Relaxed crystal structures

TaOF3 (Imm2), relaxed in r2SCAN+rVV10:
{"group": "Imm2", "cell": {"a": 4.038, "b": 8.074, "c": 3.866}, "sites": [["Ta", "2a", 0, 0, 0.027], ["O", "2a", 0, 0, 0.4981], ["F", "2b", 0, 0.5, 0.4952], ["F", "4d", 0, 0.2325, -0.0219]]}

NbOF3 (Cm), relaxed in r2SCAN+rVV10:
{"group": "Im", "cell": {"a": 4.063, "b": 7.969, "c": 3.957, "beta": 90.43}, "sites": [["Nb", "2a", 0.025, 0, 0.055], ["O", "2a", 0.0066, 0, 0.4964], ["F", "2a", 0.5096, 0, -0.0014], ["F", "4b", -0.0215, 0.2312, -0.0272]]}

NbO2F (Cc), relaxed in r2SCAN+rVV10:
{"group": "Ia", "cell": {"a": 5.514, "b": 5.357, "c": 7.452, "beta": 87.02}, "sites": [["Nb", "4a", 0, 0.2747, 0.018], ["O", "4a", 0.0246, 0.1642, 0.2515], ["O", "4a", 0.2071, 0.5545, 0.0494], ["F", "4a", -0.189, -0.0465, -0.0469]]}

TiOF2 (Cc), relaxed in r2SCAN+rVV10:
{"group": "Ia", "cell": {"a": 5.268, "b": 5.037, "c": 7.449, "beta": 86.54}, "sites": [["Ti", "4a", 0.012, 0.2762, 0.008], ["F", "4a", 0.0276, 0.1398, 0.2502], ["O", "4a", 0.2228, 0.5504, 0.0513], ["F", "4a", -0.174, -0.0489, -0.0522]]}

TiWO2F6 (Amm2), relaxed in r2SCAN+rVV10:
{"group": "Amm2", "cell": {"a": 5.461, "b": 8.123, "c": 5.489}, "sites": [["W", "2a", 0, 0, 0.215], ["Ti", "2b", 0.5, 0, 0.7547], ["O", "4c", 0.246, 0, 0.0105], ["F", "4c", 0.2447, 0, 0.508], ["F", "4d", 0, 0.2215, 0.291], ["F", "4e", 0.5, 0.2201, 0.7515]]}
